Relaxed surfaces of HfSbTe (Immm)

Miller indices refer to the conventional cell with roughly a = 3.9 Å, b = 5.8 Å, c = 13.6 Å. A slab's termination, or an adsorbate's site, needn't be the most stable one. Unless it was free, the lattice is the bulk crystal's, which may come from another functional.

A (011) slab (6 Hf, 6 Sb and 6 Te atoms), relaxed in r2SCAN+rVV10:
18
Lattice="3.8859 0 0 1.9429 7.3123 0 0 0 28.6612" pbc="T T F"
Te 3.886 4.734 7.366
Sb 3.886 0.665 7.549
Hf 1.943 2.908 8.471
Hf 3.886 6.812 9.611
Sb 3.886 1.633 10.269
Te 1.943 4.865 10.62
Te 3.886 7.015 12.766
Sb 3.886 2.839 13.009
Hf 1.943 5.017 13.655
Hf 1.943 1.782 15.006
Sb 3.886 3.96 15.652
Te 1.943 7.096 15.895
Te 1.943 1.934 18.041
Sb 3.886 5.166 18.393
Hf 1.943 7.299 19.05
Hf 1.943 3.891 20.19
Sb 3.886 6.134 21.113
Te 3.886 2.065 21.295

A (010) slab (10 Hf, 10 Sb and 10 Te atoms), relaxed in r2SCAN+rVV10:
30
Lattice="3.8859 0 0 0 13.4437 0 0 0 29.4748" pbc="T T F"
Sb 0 0 7.512
Te 0 3.889 8.853
Te 0 9.555 8.853
Hf 1.943 1.782 9.155
Hf 1.943 11.661 9.155
Sb 1.943 6.722 10.259
Sb 0 0 10.401
Hf 0 4.944 11.747
Hf 0 8.499 11.747
Te 1.943 2.783 11.907
Te 1.943 10.661 11.907
Sb 1.943 6.722 13.125
Sb 0 0 13.317
Hf 1.943 1.758 14.737
Te 0 3.963 14.737
Te 0 9.481 14.737
Hf 1.943 11.685 14.737
Sb 0 0 16.157
Sb 1.943 6.722 16.35
Te 1.943 2.783 17.568
Te 1.943 10.661 17.568
Hf 0 4.944 17.728
Hf 0 8.499 17.728
Sb 0 0 19.074
Sb 1.943 6.722 19.216
Hf 1.943 1.782 20.319
Hf 1.943 11.661 20.319
Te 0 3.889 20.622
Te 0 9.555 20.622
Sb 0 0 21.963
